Relaxed surfaces of AgMg2GaS4 (Pmn21)

Miller indices refer to the conventional cell with roughly a = 8.0 Å, b = 6.9 Å, c = 6.5 Å. A slab's termination, or an adsorbate's site, needn't be the most stable one. Unless it was free, the lattice is the bulk crystal's, which may come from another functional.

A (110) slab (4 Ag, 4 Ga, 8 Mg and 16 S atoms), relaxed in r2SCAN:
32
Lattice="6.4903 0 0 0 10.5412 0 0 0 23.8796" pbc="T T F"
S 0.664 10.015 7.194
S 4.102 7.237 7.648
Ag 2.985 9.436 7.739
Mg 6.309 7.996 8.092
S 0.774 2.942 8.476
Ga 0.091 0.82 8.885
Mg 3.098 2.849 8.931
S 4.256 0.772 8.995
S 1.032 6.587 9.624
Ga 3.323 6.68 9.664
Mg 0.045 4.45 10.245
S 4.088 4.581 10.229
S 0.855 0.054 10.939
Mg 3.309 10.376 11.055
S 3.983 8.057 11.386
Ag 0.052 8.19 11.388
Ag 3.297 3.596 12.491
S 0.738 3.729 12.494
Mg 0.064 1.409 12.825
S 4.1 1.19 12.941
Mg 3.29 7.335 13.635
S 0.843 7.205 13.651
Ga 0.078 5.106 14.215
S 4.277 5.199 14.256
S 1.011 0.472 14.885
Mg 6.343 8.937 14.949
Ga 3.336 0.424 14.994
S 4.019 8.843 15.404
Mg 3.064 3.789 15.787
Ag 6.23 2.349 16.141
S 0.857 4.549 16.232
S 3.909 1.77 16.685

A (010) slab (4 Ag, 4 Ga, 8 Mg and 16 S atoms), relaxed in r2SCAN:
32
Lattice="6.4903 0 0 0 8.0829 0 0 0 25.9785" pbc="T T F"
S 3.74 4.041 7.021
S 4.218 0 7.416
Ag 6.037 4.041 7.806
Ga 6.299 0 8.017
Mg 3.349 2.132 8.332
Mg 3.349 5.951 8.332
S 0.833 1.904 8.477
S 0.833 6.179 8.477
S 4.103 2.164 10.722
S 4.103 5.919 10.722
Mg 0.061 2.036 10.843
Mg 0.061 6.047 10.843
S 1.056 4.041 11.741
Ga 3.344 4.041 11.762
Ag 3.298 0 11.854
S 0.747 0 12.02
S 3.993 4.041 13.958
Ag 0.053 4.041 14.124
Ga 0.099 0 14.217
S 4.301 0 14.238
Mg 3.306 2.006 15.136
Mg 3.306 6.077 15.136
S 0.857 1.878 15.257
S 0.857 6.205 15.257
S 4.078 2.137 17.501
S 4.078 5.946 17.501
Mg 0.104 1.91 17.646
Mg 0.104 6.173 17.646
Ga 3.053 4.041 17.961
Ag 2.792 0 18.173
S 0.973 4.041 18.562
S 0.495 0 18.958

A (100) slab (4 Ag, 4 Ga, 8 Mg and 16 S atoms), relaxed in r2SCAN with the first 16 atoms held:
32
Lattice="6.4903 0 0 0 6.7664 0 0 0 28.6978" pbc="T T F"
S 0.797 2.242 11.241
Mg 3.248 2.206 11.408
Mg 0.003 4.561 11.381
S 4.043 4.524 11.547
S 3.926 0.977 13.415
Ag 6.484 1.107 13.415
S 0.97 5.482 13.415
Ga 3.251 5.566 13.415
S 4.043 4.524 15.283
Mg 3.248 2.206 15.422
Mg 0.003 4.561 15.449
S 0.797 2.242 15.588
Ga 0.006 1.201 17.456
S 4.215 1.285 17.456
Ag 3.239 5.66 17.456
S 0.681 5.789 17.456
S 3.96 4.674 6.948
S 0.736 2.219 7.46
Mg 6.148 4.379 7.696
Mg 3.084 2.671 7.76
Ag 3.339 5.499 9.235
Ga 0.002 1.205 9.353
S 4.192 1.248 9.377
S 0.708 5.79 9.374
S 0.807 2.236 19.313
Mg 3.262 2.204 19.529
Mg 0.051 4.566 19.513
S 4.079 4.509 19.618
Ag 6.264 0.656 21.023
Ga 2.978 5.89 20.995
S 3.873 1.024 21.557
S 0.973 5.328 21.618

A (120) slab (8 Ag, 8 Ga, 16 Mg and 32 S atoms), relaxed in r2SCAN:
64
Lattice="6.4903 0 0 0 17.5247 0 0 0 26.2285" pbc="T T F"
S 4.214 15.284 7.204
S 0.742 17.511 7.417
S 4.087 4.477 7.809
Ga 6.305 15.556 7.815
Mg 3.07 17.245 7.939
S 0.714 7.229 8.244
S 3.808 11.443 8.327
Mg 6.28 5.075 8.509
Ag 3.082 6.616 8.642
Mg 3.354 13.649 8.896
S 0.824 13.964 8.931
Ag 6.072 11.566 9.164
S 4.081 1.17 9.502
S 1.023 3.255 9.528
Mg 0.026 1.074 9.562
Ga 3.311 3.375 9.575
Ga 0.097 7.964 10.262
Mg 3.347 10.25 10.315
S 4.292 7.988 10.405
S 0.897 10.074 10.637
S 4.075 14.626 11.086
Mg 0.042 14.769 11.163
Ag 3.266 17.043 11.323
S 0.708 17.125 11.411
S 3.987 4.151 11.618
Ag 0.063 4.173 11.779
Mg 3.31 6.49 12.046
S 0.859 6.612 11.979
S 4.09 11.187 12.556
Mg 0.051 11.022 12.712
S 1.026 13.272 12.768
Ga 3.314 13.297 12.796
Ga 0.069 0.5 13.433
S 4.271 0.525 13.461
Mg 3.296 2.775 13.517
S 0.845 2.609 13.673
S 4.104 7.184 14.249
Mg 0.065 7.307 14.183
Ag 3.308 9.624 14.45
S 0.742 9.645 14.611
S 3.953 14.197 14.817
Ag 0.021 14.278 14.906
Mg 3.287 16.553 15.066
S 0.83 16.695 15.142
S 4.142 3.722 15.591
S 1.047 5.808 15.824
Mg 0.102 3.547 15.913
Ga 3.342 5.833 15.967
Ga 0.065 10.422 16.653
S 4.268 10.541 16.701
S 0.835 12.626 16.726
Mg 3.271 12.722 16.667
Ag 2.827 2.231 17.064
Mg 0.109 0.148 17.332
S 4.069 17.357 17.298
Ag 6.327 7.181 17.586
Mg 3.035 8.721 17.72
S 0.563 2.353 17.902
S 3.96 6.568 17.985
Mg 6.315 14.076 18.29
S 0.842 9.32 18.42
Ga 3.059 15.765 18.414
S 3.987 13.811 18.811
S 0.969 16.037 19.025
